Relaxed structures from a DFT study of CH3NC(CH3)NC adsorbed on Ru(10-15)

They can include metastable forms and reference structures, such as a clean host or a free molecule. Learned potentials proposed many of the starting structures, and made any amorphous part.

A slab (C4H6N2Ru80), relaxed in rev-vdW-DF2 with the first 40 atoms held:
92
Lattice="12.5651 0 0 -1.1695 10.7792 0 0 0 25" pbc="T T F"
Ru 6.883 0.747 6
Ru 6.591 3.442 6
Ru 6.299 6.136 6
Ru 6.006 8.831 6
Ru 0.308 0.034 6.134
Ru 0.016 2.728 6.134
Ru -0.276 5.423 6.134
Ru -0.569 8.118 6.134
Ru 4.544 1.856 6.803
Ru 4.252 4.551 6.803
Ru 3.96 7.246 6.803
Ru 3.667 9.941 6.803
Ru 10.535 1.143 6.937
Ru 10.242 3.838 6.937
Ru 9.95 6.533 6.937
Ru 9.657 9.227 6.937
Ru 2.498 0.271 7.607
Ru 2.205 2.966 7.607
Ru 1.913 5.661 7.607
Ru 1.621 8.355 7.607
Ru 8.196 2.252 7.741
Ru 7.903 4.947 7.741
Ru 7.611 7.642 7.741
Ru 7.318 10.337 7.741
Ru 0.159 1.381 8.411
Ru -0.134 4.075 8.411
Ru -0.426 6.77 8.411
Ru -0.718 9.465 8.411
Ru 6.149 0.667 8.544
Ru 5.857 3.362 8.544
Ru 5.564 6.057 8.544
Ru 5.272 8.752 8.544
Ru 10.385 2.49 9.214
Ru 10.092 5.185 9.214
Ru 9.8 7.88 9.214
Ru 9.508 10.574 9.214
Ru 3.81 1.777 9.348
Ru 3.518 4.471 9.348
Ru 3.225 7.166 9.348
Ru 2.933 9.861 9.348
Ru 8.325 0.897 9.991
Ru 8.028 3.609 10.001
Ru 7.747 6.298 10.002
Ru 7.473 8.99 10.008
Ru 1.763 0.187 10.117
Ru 1.477 2.886 10.126
Ru 1.184 5.576 10.128
Ru 0.89 8.278 10.112
Ru 6.004 2.026 10.817
Ru 5.713 4.699 10.815
Ru 5.412 7.406 10.801
Ru 5.126 10.093 10.802
Ru 11.982 1.318 10.943
Ru 11.713 3.983 10.918
Ru 11.394 6.691 10.935
Ru 11.087 9.376 10.947
Ru 3.047 8.51 11.644
Ru 3.915 0.429 11.651
Ru 9.656 2.392 11.661
Ru 3.63 3.124 11.654
Ru 9.36 5.141 11.718
Ru 3.343 5.803 11.656
Ru 9.039 7.792 11.742
Ru 8.746 10.503 11.723
Ru 1.596 1.52 12.333
Ru 1.012 6.935 12.327
Ru 0.69 9.609 12.332
Ru 1.266 4.22 12.354
Ru 7.523 0.783 12.471
Ru 6.946 6.23 12.477
Ru 6.684 8.897 12.475
Ru 7.302 3.496 12.595
Ru 11.562 5.358 13.097
Ru 11.319 8.022 13.088
Ru 11.011 10.744 13.081
Ru 5.298 1.926 13.242
Ru 11.749 2.644 13.202
C 9.966 3.842 13.207
Ru 5.023 4.636 13.243
Ru 4.726 7.326 13.232
Ru 4.433 10.023 13.233
N 8.984 3.406 14.088
N 10.723 2.151 14.938
C 9.44 2.538 15.022
H 12.328 1.125 15.805
H 7.512 2.473 15.913
H 10.749 0.304 15.997
H 8.419 0.937 16.027
C 11.257 1.285 15.988
C 8.504 2.035 16.071
H 11.147 1.743 16.986
H 8.858 2.3 17.08

A slab (C4H6N2Ru80), relaxed in rev-vdW-DF2 with the first 40 atoms held:
92
Lattice="12.5651 0 0 -1.1695 10.7792 0 0 0 25" pbc="T T F"
Ru 6.883 0.747 6
Ru 6.591 3.442 6
Ru 6.299 6.136 6
Ru 6.006 8.831 6
Ru 0.308 0.034 6.134
Ru 0.016 2.728 6.134
Ru -0.276 5.423 6.134
Ru -0.569 8.118 6.134
Ru 4.544 1.856 6.803
Ru 4.252 4.551 6.803
Ru 3.96 7.246 6.803
Ru 3.667 9.941 6.803
Ru 10.535 1.143 6.937
Ru 10.242 3.838 6.937
Ru 9.95 6.533 6.937
Ru 9.657 9.227 6.937
Ru 2.498 0.271 7.607
Ru 2.205 2.966 7.607
Ru 1.913 5.661 7.607
Ru 1.621 8.355 7.607
Ru 8.196 2.252 7.741
Ru 7.903 4.947 7.741
Ru 7.611 7.642 7.741
Ru 7.318 10.337 7.741
Ru 0.159 1.381 8.411
Ru -0.134 4.075 8.411
Ru -0.426 6.77 8.411
Ru -0.718 9.465 8.411
Ru 6.149 0.667 8.544
Ru 5.857 3.362 8.544
Ru 5.564 6.057 8.544
Ru 5.272 8.752 8.544
Ru 10.385 2.49 9.214
Ru 10.092 5.185 9.214
Ru 9.8 7.88 9.214
Ru 9.508 10.574 9.214
Ru 3.81 1.777 9.348
Ru 3.518 4.471 9.348
Ru 3.225 7.166 9.348
Ru 2.933 9.861 9.348
Ru 8.325 0.902 9.994
Ru 8.049 3.595 10.014
Ru 7.763 6.292 10.006
Ru 7.457 8.981 10.008
Ru 1.765 0.195 10.121
Ru 1.474 2.889 10.117
Ru 1.182 5.584 10.116
Ru 0.893 8.281 10.115
Ru 6 2.006 10.803
Ru 5.703 4.719 10.796
Ru 5.407 7.393 10.802
Ru 5.132 10.111 10.806
Ru 11.992 1.306 10.934
Ru 11.691 3.982 10.946
Ru 11.381 6.697 10.941
Ru 11.095 9.397 10.948
Ru 3.922 0.427 11.646
Ru 3.348 5.824 11.638
Ru 3.063 8.506 11.644
Ru 9.642 2.466 11.73
Ru 3.634 3.119 11.65
Ru 9.335 5.092 11.733
Ru 9.038 7.798 11.738
Ru 8.777 10.423 11.712
Ru 1.59 1.541 12.33
Ru 1.298 4.243 12.332
Ru 0.987 6.933 12.325
Ru 0.696 9.621 12.335
Ru 7.231 3.545 12.477
Ru 6.976 6.21 12.473
Ru 6.653 8.866 12.477
Ru 7.556 0.82 12.611
Ru 11.614 5.381 13.077
Ru 11.317 8.05 13.09
Ru 11.013 10.735 13.137
C 9.497 0.96 13.173
Ru 5.321 1.941 13.238
Ru 11.947 2.684 13.175
Ru 5.018 4.634 13.231
Ru 4.733 7.324 13.241
Ru 4.437 10.023 13.234
N 10.537 1.105 14.069
C 10.48 1.901 15.219
N 11.473 2.745 15.242
H 8.436 2.215 15.62
C 9.319 1.798 16.139
H 11.159 4.597 16.195
C 11.745 3.67 16.325
H 0.244 3.935 16.3
H 9.092 0.744 16.354
H 9.475 2.352 17.071
H 11.505 3.234 17.306

A slab (C4H6N2Ru80), relaxed in rev-vdW-DF2 with the first 40 atoms held:
92
Lattice="12.5651 0 0 -1.1695 10.7792 0 0 0 25" pbc="T T F"
Ru 6.883 0.747 6
Ru 6.591 3.442 6
Ru 6.299 6.136 6
Ru 6.006 8.831 6
Ru 0.308 0.034 6.134
Ru 0.016 2.728 6.134
Ru -0.276 5.423 6.134
Ru -0.569 8.118 6.134
Ru 4.544 1.856 6.803
Ru 4.252 4.551 6.803
Ru 3.96 7.246 6.803
Ru 3.667 9.941 6.803
Ru 10.535 1.143 6.937
Ru 10.242 3.838 6.937
Ru 9.95 6.533 6.937
Ru 9.657 9.227 6.937
Ru 2.498 0.271 7.607
Ru 2.205 2.966 7.607
Ru 1.913 5.661 7.607
Ru 1.621 8.355 7.607
Ru 8.196 2.252 7.741
Ru 7.903 4.947 7.741
Ru 7.611 7.642 7.741
Ru 7.318 10.337 7.741
Ru 0.159 1.381 8.411
Ru -0.134 4.075 8.411
Ru -0.426 6.77 8.411
Ru -0.718 9.465 8.411
Ru 6.149 0.667 8.544
Ru 5.857 3.362 8.544
Ru 5.564 6.057 8.544
Ru 5.272 8.752 8.544
Ru 10.385 2.49 9.214
Ru 10.092 5.185 9.214
Ru 9.8 7.88 9.214
Ru 9.508 10.574 9.214
Ru 3.81 1.777 9.348
Ru 3.518 4.471 9.348
Ru 3.225 7.166 9.348
Ru 2.933 9.861 9.348
Ru 8.346 0.907 10.005
Ru 8.051 3.602 10.009
Ru 7.752 6.296 10.004
Ru 7.466 8.987 10.01
Ru 1.77 0.195 10.108
Ru 1.472 2.886 10.114
Ru 1.182 5.582 10.11
Ru 0.89 8.273 10.11
Ru 5.998 2.014 10.797
Ru 5.718 4.711 10.803
Ru 5.426 7.404 10.806
Ru 5.118 10.102 10.796
Ru 11.966 1.293 10.937
Ru 11.679 4.008 10.942
Ru 11.411 6.682 10.941
Ru 11.086 9.383 10.947
Ru 3.931 0.429 11.638
Ru 3.628 3.118 11.644
Ru 3.34 5.812 11.64
Ru 3.049 8.519 11.639
Ru 9.628 2.41 11.73
Ru 8.744 10.493 11.74
Ru 9.371 5.069 11.776
Ru 9.064 7.834 11.773
Ru 1.577 1.537 12.322
Ru 1.284 4.234 12.332
Ru 1.023 6.925 12.326
Ru 0.706 9.616 12.321
Ru 7.554 0.821 12.469
Ru 7.239 3.48 12.478
Ru 6.647 8.936 12.479
Ru 6.919 6.206 12.572
Ru 11.895 2.631 13.083
Ru 11.648 5.362 13.145
Ru 11.365 8.083 13.096
Ru 11.023 10.745 13.088
Ru 5.312 1.939 13.232
Ru 5.003 4.622 13.232
C 8.906 6.417 13.24
Ru 4.704 7.341 13.232
Ru 4.434 10.028 13.231
N 8.84 6.401 14.555
N 10.945 5.495 15.043
C 9.712 5.901 15.419
H 0.294 4.881 15.642
C 11.885 5.093 16.098
H 11.541 4.184 16.618
H -0.544 5.898 16.839
C 9.283 5.838 16.856
H 8.247 6.181 16.933
H 9.352 4.809 17.242
H 9.916 6.469 17.498

A slab (C4H6N2Ru80), relaxed in rev-vdW-DF2 with the first 40 atoms held:
92
Lattice="12.5651 0 0 -1.1695 10.7792 0 0 0 25" pbc="T T F"
Ru 6.883 0.747 6
Ru 6.591 3.442 6
Ru 6.299 6.136 6
Ru 6.006 8.831 6
Ru 0.308 0.034 6.134
Ru 0.016 2.728 6.134
Ru -0.276 5.423 6.134
Ru -0.569 8.118 6.134
Ru 4.544 1.856 6.803
Ru 4.252 4.551 6.803
Ru 3.96 7.246 6.803
Ru 3.667 9.941 6.803
Ru 10.535 1.143 6.937
Ru 10.242 3.838 6.937
Ru 9.95 6.533 6.937
Ru 9.657 9.227 6.937
Ru 2.498 0.271 7.607
Ru 2.205 2.966 7.607
Ru 1.913 5.661 7.607
Ru 1.621 8.355 7.607
Ru 8.196 2.252 7.741
Ru 7.903 4.947 7.741
Ru 7.611 7.642 7.741
Ru 7.318 10.337 7.741
Ru 0.159 1.381 8.411
Ru -0.134 4.075 8.411
Ru -0.426 6.77 8.411
Ru -0.718 9.465 8.411
Ru 6.149 0.667 8.544
Ru 5.857 3.362 8.544
Ru 5.564 6.057 8.544
Ru 5.272 8.752 8.544
Ru 10.385 2.49 9.214
Ru 10.092 5.185 9.214
Ru 9.8 7.88 9.214
Ru 9.508 10.574 9.214
Ru 3.81 1.777 9.348
Ru 3.518 4.471 9.348
Ru 3.225 7.166 9.348
Ru 2.933 9.861 9.348
Ru 8.346 0.908 10.005
Ru 8.048 3.605 10.014
Ru 7.739 6.295 9.994
Ru 7.456 8.996 10.007
Ru 1.769 0.187 10.115
Ru 1.479 2.883 10.117
Ru 1.183 5.578 10.118
Ru 0.888 8.271 10.119
Ru 5.995 2.005 10.8
Ru 5.712 4.718 10.802
Ru 5.421 7.395 10.807
Ru 5.115 10.108 10.798
Ru 11.967 1.29 10.94
Ru 11.688 4.008 10.947
Ru 11.409 6.685 10.934
Ru 11.099 9.37 10.948
Ru 3.935 0.431 11.637
Ru 3.647 3.115 11.644
Ru 3.339 5.816 11.644
Ru 9.625 2.417 11.732
Ru 9.361 5.048 11.731
Ru 9.054 7.87 11.712
Ru 3.047 8.51 11.652
Ru 8.746 10.49 11.739
Ru 1.572 1.526 12.325
Ru 1.301 4.213 12.333
Ru 1.006 6.921 12.33
Ru 0.699 9.611 12.335
Ru 7.561 0.822 12.474
Ru 7.24 3.481 12.478
Ru 6.643 8.938 12.475
Ru 6.972 6.213 12.611
Ru 11.913 2.625 13.078
Ru 11.303 8.047 13.138
Ru 11.025 10.733 13.089
Ru 5.318 1.94 13.239
Ru 5.029 4.637 13.234
Ru 11.66 5.331 13.174
C 8.899 6.488 13.174
Ru 4.731 7.334 13.238
Ru 4.432 10.027 13.234
N 9.947 6.569 14.069
N 11.212 5.17 15.243
C 10.066 5.788 15.225
H 8.112 5.115 15.633
H 11.385 3.288 16.166
C 8.916 5.665 16.157
C 11.692 4.336 16.327
H 0.224 4.369 16.336
H 8.513 6.659 16.4
H 9.176 5.126 17.074
H 11.311 4.671 17.304

A slab (C4H6N2Ru80), relaxed in rev-vdW-DF2 with the first 40 atoms held:
92
Lattice="12.5651 0 0 -1.1695 10.7792 0 0 0 25" pbc="T T F"
Ru 6.883 0.747 6
Ru 6.591 3.442 6
Ru 6.299 6.136 6
Ru 6.006 8.831 6
Ru 0.308 0.034 6.134
Ru 0.016 2.728 6.134
Ru -0.276 5.423 6.134
Ru -0.569 8.118 6.134
Ru 4.544 1.856 6.803
Ru 4.252 4.551 6.803
Ru 3.96 7.246 6.803
Ru 3.667 9.941 6.803
Ru 10.535 1.143 6.937
Ru 10.242 3.838 6.937
Ru 9.95 6.533 6.937
Ru 9.657 9.227 6.937
Ru 2.498 0.271 7.607
Ru 2.205 2.966 7.607
Ru 1.913 5.661 7.607
Ru 1.621 8.355 7.607
Ru 8.196 2.252 7.741
Ru 7.903 4.947 7.741
Ru 7.611 7.642 7.741
Ru 7.318 10.337 7.741
Ru 0.159 1.381 8.411
Ru -0.134 4.075 8.411
Ru -0.426 6.77 8.411
Ru -0.718 9.465 8.411
Ru 6.149 0.667 8.544
Ru 5.857 3.362 8.544
Ru 5.564 6.057 8.544
Ru 5.272 8.752 8.544
Ru 10.385 2.49 9.214
Ru 10.092 5.185 9.214
Ru 9.8 7.88 9.214
Ru 9.508 10.574 9.214
Ru 3.81 1.777 9.348
Ru 3.518 4.471 9.348
Ru 3.225 7.166 9.348
Ru 2.933 9.861 9.348
Ru 8.342 0.902 10.008
Ru 8.058 3.607 10.004
Ru 7.766 6.293 10.005
Ru 7.473 8.989 10.004
Ru 1.75 0.195 10.106
Ru 1.479 2.887 10.113
Ru 1.184 5.585 10.116
Ru 0.893 8.283 10.135
Ru 5.991 2.025 10.809
Ru 5.709 4.705 10.795
Ru 5.418 7.407 10.793
Ru 5.112 10.094 10.805
Ru 11.96 1.296 10.921
Ru 11.675 3.997 10.928
Ru 11.384 6.688 10.931
Ru 11.104 9.382 10.945
Ru 3.987 0.435 11.622
Ru 3.65 3.132 11.643
Ru 3.065 8.489 11.632
Ru 9.61 2.41 11.749
Ru 9.342 5.101 11.741
Ru 3.338 5.812 11.654
Ru 9.047 7.789 11.741
Ru 8.73 10.486 11.756
Ru 1.278 4.238 12.328
Ru 0.993 6.912 12.331
Ru 1.515 1.608 12.403
Ru 0.681 9.554 12.416
Ru 7.6 0.831 12.451
Ru 7.256 3.506 12.48
Ru 6.968 6.205 12.465
Ru 6.678 8.904 12.474
Ru 11.861 2.659 13.07
Ru 11.598 5.346 13.078
Ru 11.272 8.017 13.085
Ru 10.889 10.728 13.083
Ru 5.038 4.63 13.23
Ru 4.748 7.315 13.222
C 2.848 0.439 13.293
Ru 5.308 1.998 13.311
Ru 4.501 9.946 13.313
N 1.842 10.518 14.393
N 5.217 0.548 14.861
C 3.036 10.364 15.038
H 6.929 1.466 15.653
C 6.154 0.763 15.983
H 2.315 8.636 16.034
C 3.016 9.456 16.236
H 5.476 10.611 16.302
H 4.003 9.033 16.457
H 5.61 1.202 16.835
H 2.661 9.999 17.13
